Relaxed structures from a DFT study of Zn on Ge's site at the 30° Shockley partial in Ge (Fd-3m)

They can include metastable forms and reference structures, such as a clean host or a free molecule. Learned potentials proposed many of the starting structures, and made any amorphous part.

The defect in the dipole's cell (Ge575Zn, charge +2), relaxed in r2SCAN:
576
Lattice="21.4749 -19.7064 0.976 20.3655 19.7064 -0.8394 0 0 16.0607" pbc="T T T"
Ge 12.51 9.434 -0.351
Ge 28.768 10.252 -0.28
Ge 17.219 6.146 -0.172
Ge 26.491 6.959 -0.191
Ge 19.52 9.416 -0.158
Ge 26.468 9.412 -0.201
Ge 14.849 10.244 -0.23
Ge 21.84 10.23 -0.151
Ge 14.868 12.719 -0.216
Ge 21.939 2.859 -0.058
Ge 17.275 3.685 -0.1
Ge 24.243 3.682 -0.084
Ge 24.184 6.138 -0.141
Ge 19.542 6.956 -0.142
Ge 21.849 12.691 -0.117
Ge 17.213 13.52 -0.132
Ge 24.164 13.512 -0.147
Ge 24.205 15.971 -0.072
Ge 17.28 15.984 -0.042
Ge 19.621 16.803 -0.021
Ge 19.744 -0.417 0.083
Ge 15.196 0.406 0.071
Ge 22.044 0.401 0.06
Ge 12.931 -0.427 0.153
Ge 12.968 -2.9 0.288
Ge 26.889 -2.867 0.254
Ge 31.689 -3.537 0.379
Ge 10.744 -6.302 0.463
Ge 31.645 -6.037 0.493
Ge 10.738 -3.893 0.461
Ge 8.407 -7.021 0.584
Ge 6.14 -2.891 0.699
Zn 33.992 -2.829 0.817
Ge 6.206 -0.406 0.875
Ge 3.948 0.432 0.981
Ge 41.294 -0.431 1.123
Ge 39.005 0.406 1.189
Ge 4.234 2.89 1.211
Ge 6.602 3.694 1.282
Ge 6.651 6.164 1.369
Ge 34.265 -0.468 1.485
Ge 34.563 3.758 1.519
Ge 34.587 6.202 1.559
Ge 9 6.954 1.574
Ge 11.349 10.302 1.621
Ge 11.432 2.816 1.749
Ge 32.255 2.997 1.732
Ge 13.707 6.144 1.737
Ge 29.956 7.009 1.679
Ge 29.941 9.45 1.699
Ge 9.599 -0.65 1.792
Ge 13.751 3.675 1.827
Ge 27.664 6.153 1.805
Ge 16.036 6.961 1.818
Ge 16.023 9.429 1.791
Ge 18.354 10.236 1.845
Ge 25.309 10.225 1.816
Ge 25.31 12.677 1.843
Ge 18.454 2.862 1.932
Ge 25.417 2.864 1.924
Ge 20.768 3.677 1.938
Ge 27.712 3.696 1.861
Ge 20.708 6.136 1.876
Ge 23.022 6.951 1.867
Ge 22.998 9.408 1.853
Ge 18.371 12.7 1.877
Ge 20.698 13.516 1.899
Ge 30.108 -0.395 2.028
Ge 25.554 0.406 2.015
Ge 20.755 15.976 1.983
Ge 23.076 16.807 1.956
Ge 16.283 -0.419 2.132
Ge 23.252 -0.418 2.056
Ge 11.747 0.387 2.133
Ge 18.584 0.406 2.088
Ge 18.767 -16.825 2.211
Ge 21.087 -15.99 2.184
Ge 21.067 -3.69 2.207
Ge 16.42 -2.877 2.226
Ge 23.38 -2.874 2.208
Ge 21.142 -13.529 2.261
Ge 16.528 -12.692 2.322
Ge 23.467 -12.708 2.27
Ge 16.528 -10.239 2.344
Ge 23.484 -10.245 2.3
Ge 18.84 -9.423 2.301
Ge 25.814 -9.429 2.342
Ge 18.815 -6.966 2.284
Ge 25.803 -6.963 2.317
Ge 21.129 -6.149 2.269
Ge 14.126 -3.71 2.294
Ge 28.085 -3.671 2.308
Ge 30.414 -2.836 2.336
Ge 14.172 -6.167 2.352
Ge 28.133 -6.138 2.388
Ge 9.58 -3.007 2.434
Ge 32.257 0.643 2.402
Ge 30.496 -10.262 2.498
Ge 11.895 -9.464 2.463
Ge 11.881 -7.022 2.483
Ge 32.838 -6.906 2.529
Ge 7.251 -6.216 2.609
Ge 35.183 -6.088 2.734
Ge 7.275 -3.776 2.655
Ge 35.265 -3.582 2.805
Ge 7.579 0.382 2.8
Ge 37.629 -2.895 2.972
Ge 2.834 -0.426 2.98
Ge 0.548 0.416 3.048
Ge 37.895 -0.434 3.202
Ge 35.641 0.431 3.312
Ge 7.802 2.83 3.273
Ge 35.706 2.907 3.488
Ge 10.176 6.092 3.617
Ge 33.43 7.008 3.583
Ge 10.173 3.593 3.682
Ge 31.099 3.884 3.705
Ge 31.091 6.293 3.701
Ge 12.509 6.953 3.714
Ge 12.509 9.443 3.659
Ge 28.785 10.237 3.735
Ge 17.212 6.141 3.843
Ge 26.503 6.964 3.821
Ge 26.475 9.417 3.813
Ge 14.844 10.261 3.776
Ge 14.862 12.748 3.789
Ge 14.944 2.857 3.878
Ge 28.87 2.887 3.869
Ge 17.268 3.678 3.917
Ge 24.252 3.679 3.929
Ge 24.196 6.138 3.872
Ge 19.536 6.953 3.874
Ge 19.52 9.415 3.855
Ge 21.841 10.231 3.863
Ge 21.857 12.693 3.894
Ge 17.211 13.523 3.887
Ge 24.175 13.514 3.866
Ge 24.228 15.974 3.936
Ge 28.907 0.415 3.998
Ge 21.948 2.86 3.955
Ge 17.294 15.984 3.999
Ge 19.623 16.808 4.012
Ge 19.792 -0.415 4.085
Ge 26.64 -0.414 4.077
Ge 15.071 0.403 4.119
Ge 22.092 0.404 4.061
Ge 22.222 -16.818 4.186
Ge 17.643 -15.977 4.243
Ge 24.56 -15.986 4.201
Ge 17.593 -3.695 4.233
Ge 24.558 -3.693 4.24
Ge 19.896 -2.873 4.203
Ge 12.763 -0.452 4.23
Ge 17.678 -13.52 4.312
Ge 24.624 -13.523 4.282
Ge 19.993 -12.701 4.277
Ge 26.962 -12.709 4.341
Ge 19.999 -10.242 4.306
Ge 22.318 -9.426 4.304
Ge 15.346 -6.973 4.348
Ge 22.297 -6.966 4.286
Ge 17.652 -6.152 4.293
Ge 24.619 -6.153 4.309
Ge 12.969 -2.902 4.309
Ge 26.873 -2.863 4.275
Ge 13.068 -10.264 4.442
Ge 26.991 -10.238 4.363
Ge 15.368 -9.425 4.36
Ge 29.34 -6.935 4.423
Ge 31.696 -3.581 4.431
Ge 29.329 -9.42 4.479
Ge 10.698 -6.175 4.487
Ge 31.679 -6.075 4.514
Ge 10.681 -3.71 4.492
Ge 8.404 -7.02 4.601
Ge 6.185 -2.922 4.705
Ge 34.097 -2.844 4.847
Ge 6.402 -0.455 4.821
Ge 4.098 0.41 4.945
Ge 32.305 0.648 4.961
Ge 41.238 -0.427 5.183
Ge 4.257 2.879 5.214
Ge 34.443 -0.416 5.29
Ge 38.951 0.418 5.263
Ge 6.616 3.684 5.277
Ge 6.66 6.156 5.373
Ge 34.584 3.785 5.506
Ge 32.288 2.999 5.622
Ge 34.594 6.22 5.571
Ge 9.004 6.948 5.584
Ge 11.346 10.282 5.642
Ge 29.951 7.016 5.746
Ge 29.94 9.455 5.742
Ge 11.4 2.799 5.779
Ge 13.734 3.658 5.846
Ge 13.695 6.133 5.755
Ge 27.659 6.157 5.829
Ge 16.027 6.956 5.829
Ge 16.019 9.429 5.798
Ge 25.308 10.222 5.831
Ge 30.257 -0.363 5.933
Ge 18.459 2.862 5.942
Ge 25.411 2.867 5.948
Ge 20.771 3.678 5.949
Ge 27.705 3.701 5.871
Ge 20.711 6.136 5.887
Ge 23.024 6.95 5.877
Ge 22.998 9.407 5.866
Ge 18.354 10.23 5.858
Ge 18.377 12.693 5.89
Ge 25.306 12.673 5.863
Ge 20.704 13.513 5.909
Ge 20.774 15.973 5.995
Ge 23.094 16.808 5.965
Ge 16.32 -0.42 6.097
Ge 23.223 -0.418 6.105
Ge 18.612 0.406 6.069
Ge 25.514 0.409 6.08
Ge 18.761 -16.816 6.239
Ge 21.083 -15.984 6.208
Ge 21.064 -3.69 6.226
Ge 16.423 -2.878 6.231
Ge 23.374 -2.874 6.228
Ge 21.14 -13.524 6.28
Ge 16.535 -12.683 6.332
Ge 23.465 -12.701 6.289
Ge 23.487 -10.237 6.316
Ge 18.842 -9.419 6.318
Ge 18.814 -6.963 6.304
Ge 25.811 -6.955 6.332
Ge 21.126 -6.148 6.288
Ge 14.131 -3.713 6.314
Ge 28.108 -3.656 6.313
Ge 11.574 0.362 6.254
Ge 16.531 -10.233 6.359
Ge 25.817 -9.422 6.359
Ge 11.885 -7.028 6.448
Ge 14.177 -6.169 6.359
Ge 28.143 -6.129 6.403
Ge 30.446 -2.802 6.37
Ge 30.495 -10.271 6.514
Ge 11.895 -9.466 6.453
Ge 32.834 -6.936 6.568
Ge 7.244 -6.222 6.631
Ge 9.549 -2.998 6.582
Ge 7.254 -3.784 6.705
Ge 35.18 -6.149 6.78
Ge 35.226 -3.677 6.895
Ge 2.905 -0.424 6.94
Ge 7.392 0.418 6.923
Ge 37.588 -2.885 6.977
Ge 0.616 0.417 7.022
Ge 9.53 -0.645 7.253
Ge 37.747 -0.416 7.254
Ge 7.765 2.85 7.306
Ge 35.443 0.446 7.386
Ge 35.656 2.913 7.5
Ge 10.165 6.091 7.637
Ge 33.431 7.011 7.6
Ge 10.152 3.597 7.705
Ge 31.154 3.704 7.708
Ge 31.136 6.165 7.71
Ge 12.503 6.944 7.733
Ge 12.51 9.428 7.678
Ge 26.49 6.96 7.839
Ge 26.468 9.412 7.83
Ge 14.85 10.236 7.796
Ge 28.768 10.252 7.752
Ge 14.876 12.708 7.815
Ge 14.959 2.857 7.889
Ge 28.866 2.892 7.877
Ge 17.275 3.684 7.926
Ge 24.242 3.683 7.946
Ge 17.22 6.144 7.851
Ge 24.184 6.139 7.89
Ge 19.542 6.954 7.887
Ge 19.522 9.415 7.871
Ge 21.842 10.229 7.878
Ge 21.852 12.69 7.911
Ge 17.217 13.514 7.896
Ge 24.166 13.512 7.883
Ge 29.071 0.442 7.957
Ge 21.938 2.86 7.971
Ge 17.282 15.976 7.992
Ge 24.212 15.97 7.958
Ge 19.623 16.805 8.011
Ge 19.742 -0.416 8.113
Ge 26.762 -0.409 8.059
Ge 15.196 0.407 8.101
Ge 22.041 0.403 8.089
Ge 22.239 -16.817 8.195
Ge 24.575 -15.988 8.205
Ge 17.581 -3.692 8.25
Ge 19.883 -2.873 8.219
Ge 12.931 -0.427 8.182
Ge 17.614 -15.986 8.264
Ge 17.665 -13.526 8.329
Ge 24.631 -13.525 8.29
Ge 19.983 -12.706 8.295
Ge 19.998 -10.245 8.321
Ge 22.318 -9.426 8.32
Ge 22.302 -6.964 8.3
Ge 17.64 -6.15 8.309
Ge 24.624 -6.149 8.323
Ge 24.569 -3.686 8.25
Ge 12.968 -2.9 8.319
Ge 26.893 -2.864 8.285
Ge 26.97 -12.719 8.351
Ge 26.991 -10.245 8.377
Ge 15.362 -9.43 8.377
Ge 15.334 -6.978 8.366
Ge 29.33 -6.941 8.443
Ge 13.051 -10.248 8.461
Ge 29.328 -9.427 8.495
Ge 10.745 -6.303 8.494
Ge 31.666 -6.086 8.541
Ge 10.739 -3.895 8.492
Ge 31.664 -3.588 8.476
Ge 8.408 -7.021 8.616
Ge 6.145 -2.892 8.731
Ge 34.036 -2.835 8.902
Ge 6.207 -0.407 8.906
Ge 3.949 0.431 9.012
Ge 41.295 -0.429 9.153
Ge 39.007 0.412 9.223
Ge 4.234 2.889 9.242
Ge 6.601 3.691 9.312
Ge 34.266 -0.396 9.406
Ge 6.65 6.159 9.4
Ge 34.563 3.76 9.551
Ge 34.586 6.2 9.589
Ge 8.998 6.946 9.605
Ge 29.955 7.009 9.712
Ge 29.941 9.449 9.732
Ge 11.347 10.274 9.659
Ge 9.599 -0.652 9.823
Ge 11.431 2.814 9.779
Ge 32.258 2.991 9.762
Ge 13.707 6.139 9.767
Ge 27.662 6.155 9.836
Ge 16.038 6.951 9.842
Ge 16.029 9.412 9.814
Ge 25.309 10.224 9.846
Ge 13.75 3.673 9.857
Ge 27.708 3.699 9.891
Ge 20.708 6.137 9.906
Ge 23.021 6.951 9.898
Ge 22.998 9.408 9.884
Ge 18.355 10.231 9.873
Ge 18.375 12.694 9.907
Ge 25.31 12.677 9.873
Ge 20.7 13.513 9.926
Ge 25.547 0.409 10.045
Ge 18.453 2.865 9.962
Ge 25.413 2.866 9.953
Ge 20.767 3.678 9.968
Ge 20.759 15.973 10.011
Ge 23.079 16.806 9.985
Ge 23.247 -0.417 10.085
Ge 30.091 -0.395 10.052
Ge 18.583 0.408 10.118
Ge 18.765 -16.822 10.243
Ge 21.087 -15.99 10.215
Ge 21.062 -3.69 10.233
Ge 23.373 -2.874 10.232
Ge 16.283 -0.418 10.162
Ge 11.746 0.386 10.164
Ge 21.141 -13.529 10.291
Ge 23.466 -12.709 10.3
Ge 23.484 -10.246 10.33
Ge 18.838 -9.423 10.331
Ge 18.814 -6.966 10.314
Ge 25.8 -6.966 10.348
Ge 21.126 -6.149 10.298
Ge 14.126 -3.711 10.325
Ge 28.082 -3.678 10.336
Ge 16.419 -2.876 10.257
Ge 16.527 -12.693 10.352
Ge 16.527 -10.241 10.374
Ge 25.813 -9.432 10.373
Ge 14.172 -6.167 10.383
Ge 28.129 -6.145 10.425
Ge 30.406 -2.825 10.418
Ge 32.243 0.634 10.407
Ge 30.493 -10.274 10.533
Ge 11.895 -9.465 10.497
Ge 11.881 -7.024 10.517
Ge 9.581 -3.008 10.466
Ge 32.838 -6.946 10.587
Ge 7.251 -6.217 10.64
Ge 7.277 -3.777 10.687
Ge 35.191 -6.168 10.79
Ge 7.579 0.379 10.832
Ge 35.233 -3.702 10.896
Ge 37.607 -2.907 10.986
Ge 2.834 -0.427 11.011
Ge 0.545 0.413 11.08
Ge 37.892 -0.451 11.224
Ge 35.631 0.378 11.343
Ge 7.801 2.827 11.303
Ge 35.697 2.866 11.506
Ge 10.174 6.085 11.649
Ge 33.43 6.997 11.616
Ge 10.171 3.588 11.713
Ge 31.098 3.873 11.735
Ge 31.091 6.283 11.732
Ge 12.508 6.941 11.747
Ge 12.511 9.425 11.698
Ge 26.474 9.418 11.844
Ge 14.854 10.222 11.805
Ge 28.784 10.236 11.767
Ge 14.88 12.684 11.824
Ge 14.944 2.857 11.909
Ge 28.864 2.887 11.897
Ge 17.267 3.679 11.948
Ge 17.212 6.141 11.874
Ge 24.194 6.138 11.903
Ge 19.535 6.953 11.904
Ge 26.501 6.965 11.852
Ge 19.52 9.415 11.887
Ge 21.84 10.231 11.893
Ge 21.856 12.692 11.925
Ge 17.213 13.508 11.916
Ge 24.174 13.512 11.895
Ge 28.902 0.416 12.031
Ge 21.946 2.861 11.985
Ge 24.251 3.68 11.96
Ge 17.275 15.969 12.02
Ge 24.227 15.973 11.967
Ge 19.612 16.8 12.031
Ge 19.791 -0.414 12.115
Ge 26.634 -0.415 12.102
Ge 22.091 0.404 12.093
Ge 22.219 -16.822 12.217
Ge 24.558 -15.988 12.232
Ge 19.895 -2.872 12.233
Ge 15.071 0.403 12.15
Ge 17.632 -15.993 12.275
Ge 17.672 -13.533 12.341
Ge 24.622 -13.526 12.312
Ge 19.986 -12.709 12.307
Ge 19.995 -10.248 12.335
Ge 22.314 -9.43 12.334
Ge 22.292 -6.969 12.315
Ge 17.651 -6.153 12.323
Ge 24.612 -6.156 12.338
Ge 17.592 -3.696 12.263
Ge 24.545 -3.696 12.261
Ge 12.969 -2.902 12.341
Ge 26.854 -2.867 12.294
Ge 12.763 -0.453 12.261
Ge 26.96 -12.714 12.372
Ge 26.987 -10.242 12.394
Ge 15.368 -9.429 12.391
Ge 15.345 -6.976 12.379
Ge 13.069 -10.272 12.476
Ge 29.326 -9.428 12.512
Ge 29.334 -6.944 12.458
Ge 10.698 -6.175 12.518
Ge 10.682 -3.711 12.524
Ge 31.679 -3.596 12.495
Ge 8.404 -7.021 12.632
Ge 31.674 -6.092 12.559
Ge 6.185 -2.923 12.735
Ge 34.081 -2.89 12.921
Ge 6.402 -0.456 12.852
Ge 4.097 0.408 12.976
Ge 32.309 0.61 12.98
Ge 41.23 -0.436 13.213
Ge 4.256 2.877 13.245
Ge 34.445 -0.458 13.332
Ge 38.937 0.399 13.298
Ge 6.615 3.681 13.307
Ge 6.658 6.153 13.404
Ge 34.584 3.747 13.535
Ge 32.285 2.97 13.646
Ge 34.594 6.193 13.603
Ge 9.002 6.943 13.615
Ge 11.343 10.28 13.674
Ge 11.4 2.797 13.81
Ge 13.696 6.13 13.789
Ge 29.951 7.012 13.776
Ge 16.021 9.419 13.837
Ge 29.94 9.452 13.771
Ge 13.734 3.656 13.878
Ge 27.704 3.7 13.902
Ge 20.71 6.137 13.918
Ge 27.657 6.156 13.858
Ge 16.029 6.952 13.866
Ge 23.023 6.951 13.908
Ge 22.996 9.408 13.897
Ge 18.353 10.229 13.89
Ge 25.307 10.222 13.861
Ge 18.374 12.692 13.924
Ge 25.304 12.673 13.894
Ge 20.702 13.511 13.94
Ge 30.246 -0.386 13.956
Ge 18.459 2.864 13.974
Ge 25.411 2.865 13.978
Ge 20.77 3.679 13.981
Ge 20.764 15.971 14.021
Ge 23.087 16.807 13.992
Ge 16.321 -0.42 14.128
Ge 23.225 -0.419 14.135
Ge 18.611 0.407 14.101
Ge 25.517 0.408 14.112
Ge 21.074 -15.992 14.239
Ge 18.75 -16.832 14.27
Ge 21.134 -13.531 14.31
Ge 23.46 -12.706 14.319
Ge 23.481 -10.243 14.346
Ge 18.839 -9.425 14.348
Ge 18.812 -6.967 14.334
Ge 21.125 -6.151 14.318
Ge 14.132 -3.714 14.345
Ge 21.063 -3.692 14.255
Ge 28.069 -3.665 14.325
Ge 16.424 -2.878 14.263
Ge 23.374 -2.875 14.256
Ge 11.573 0.36 14.285
Ge 16.531 -12.696 14.362
Ge 16.528 -10.241 14.39
Ge 25.812 -9.428 14.389
Ge 25.802 -6.962 14.36
Ge 14.178 -6.171 14.39
Ge 28.131 -6.136 14.433
Ge 30.389 -2.827 14.412
Ge 30.493 -10.276 14.547
Ge 11.895 -9.469 14.483
Ge 11.885 -7.029 14.479
Ge 32.839 -6.94 14.613
Ge 9.547 -2.998 14.612
Ge 7.242 -6.223 14.661
Ge 7.252 -3.784 14.736
Ge 35.2 -6.168 14.78
Ge 35.196 -3.726 14.978
Ge 37.562 -2.919 14.998
Ge 2.902 -0.426 14.969
Ge 7.392 0.418 14.954
Ge 0.611 0.413 15.051
Ge 9.529 -0.645 15.283
Ge 37.734 -0.447 15.29
Ge 7.765 2.851 15.337
Ge 35.424 0.382 15.462
Ge 35.648 2.876 15.54
Ge 33.433 7.002 15.627
Ge 10.153 3.598 15.735
Ge 31.156 3.694 15.733
Ge 10.166 6.094 15.668
Ge 31.137 6.159 15.737
Ge 12.504 6.947 15.764
Ge 14.96 2.856 15.921
Ge 28.866 2.887 15.905
Ge 29.084 0.439 15.992
Ge 26.771 -0.412 16.089
Ge 22.235 -16.822 16.224
Ge 24.571 -15.99 16.234
Ge 17.603 -16.002 16.296
Ge 24.628 -13.528 16.32
Ge 19.98 -12.712 16.325
Ge 22.3 -6.967 16.331
Ge 17.641 -6.153 16.34
Ge 17.584 -3.694 16.281
Ge 24.565 -3.687 16.281
Ge 19.887 -2.874 16.251
Ge 17.659 -13.536 16.361
Ge 26.967 -12.721 16.381
Ge 19.995 -10.249 16.352
Ge 26.987 -10.249 16.406
Ge 15.362 -9.434 16.407
Ge 22.316 -9.429 16.351
Ge 15.334 -6.979 16.396
Ge 24.623 -6.15 16.353
Ge 13.052 -10.252 16.489
Ge 29.322 -9.428 16.523
Ge 29.33 -6.944 16.467
